Relaxed surfaces of Li2RuNbO6 (R3)

Miller indices refer to the conventional cell with roughly a = 5.1 Å, c = 13.6 Å. A slab's termination, or an adsorbate's site, needn't be the most stable one. Unless it was free, the lattice is the bulk crystal's, which may come from another functional.

A (0001) slab (24 Li, 12 Nb, 72 O and 12 Ru atoms, net moment 6 μB), relaxed in r2SCAN with the first 72 atoms held:
120
Lattice="8.8124 0 0 4.4062 7.6318 0 0 0 33.5353" pbc="T T F"
Li 2.937 0 11.928
Li 7.344 2.544 11.928
Li 2.937 5.088 11.928
O 5.68 1.595 12.531
O 8.997 1.578 12.531
O 2.947 1.915 12.531
O 4.591 4.122 12.531
O 10.086 4.139 12.531
O 7.353 4.459 12.531
O 5.68 6.683 12.531
O 8.997 6.666 12.531
O 11.76 7.003 12.531
Ru 5.875 0 13.525
Ru 1.469 2.544 13.525
Ru 5.875 5.088 13.525
Li 0 0 14.134
Li 4.406 2.544 14.134
Li 8.812 5.088 14.134
O 4.454 0.645 14.78
O 7.144 0.908 14.78
O 1.62 0.991 14.78
O 8.86 3.189 14.78
O 2.738 3.452 14.78
O 6.027 3.535 14.78
O 4.454 5.733 14.78
O 7.144 5.996 14.78
O 10.433 6.079 14.78
Nb 2.937 0 15.737
Nb 7.344 2.544 15.737
Nb 2.937 5.088 15.737
Li 5.875 0 16.466
Li 1.469 2.544 16.466
Li 5.875 5.088 16.466
O 3.122 1.578 17.069
O 8.618 1.595 17.069
O 5.885 1.915 17.069
O 4.212 4.139 17.069
O 7.529 4.122 17.069
O 10.291 4.459 17.069
O 8.618 6.683 17.069
O 11.935 6.666 17.069
O 5.885 7.003 17.069
Ru 0 0 18.063
Ru 4.406 2.544 18.063
Ru 8.812 5.088 18.063
Li 2.937 0 18.672
Li 7.344 2.544 18.672
Li 2.937 5.088 18.672
O 7.391 0.645 19.318
O 1.269 0.908 19.318
O 4.558 0.991 19.318
O 2.985 3.189 19.318
O 5.675 3.452 19.318
O 8.964 3.535 19.318
O 7.391 5.733 19.318
O 10.082 5.996 19.318
O 4.558 6.079 19.318
Nb 5.875 0 20.275
Nb 1.469 2.544 20.275
Nb 5.875 5.088 20.275
Li 0 0 21.004
Li 4.406 2.544 21.004
Li 8.812 5.088 21.004
O 2.743 1.595 21.607
O 6.06 1.578 21.607
O 8.822 1.915 21.607
O 7.149 4.139 21.607
O 10.466 4.122 21.607
O 4.416 4.459 21.607
O 6.06 6.666 21.607
O 11.555 6.683 21.607
O 8.822 7.003 21.607
O 3.569 0.866 7.741
O 6.279 2.656 7.74
O 3.374 4.108 7.742
Li 0 0 7.757
Li 4.408 2.544 8.001
O 9.014 1.89 8.172
O 5.944 6.513 8.172
O 11.481 6.86 8.172
Ru 7.511 2.447 8.906
Ru 11.751 5.281 8.907
Ru 7.177 7.536 8.907
Li 10.256 2.523 9.794
Li 5.87 5.121 9.794
Li 10.312 7.619 9.794
O 4.253 0.91 10.189
O 5.898 3.229 10.187
O 3.067 3.495 10.19
O 1.56 0.599 10.283
O 7.514 1.052 10.283
O 8.598 3.449 10.261
O 10.338 5.722 10.261
O 4.145 5.982 10.283
O 7.5 6.093 10.261
Nb 4.406 2.544 11.117
Nb 8.812 5.088 11.229
Nb 0 0 11.29
Ru 2.939 0.012 22.629
Ru 7.346 2.532 22.59
Ru 11.745 5.089 22.657
Li 1.522 2.548 23.125
Li 5.843 5.129 23.066
Li 10.265 7.584 23.173
O 5.977 3.346 23.783
O 8.701 3.357 23.789
O 7.365 6.052 23.829
O 1.589 0.76 23.861
O 4.283 0.806 23.922
O 7.334 1.02 23.882
O 3.005 3.522 23.911
O 4.271 5.884 23.871
O 10.376 5.799 23.974
Nb 8.799 0.017 24.569
Nb 4.493 2.571 24.585
Nb 8.724 5.031 24.591
O 8.81 0.028 26.29
O 4.925 2.798 26.292
O 8.214 4.712 26.264
Li 6.604 3.698 26.696
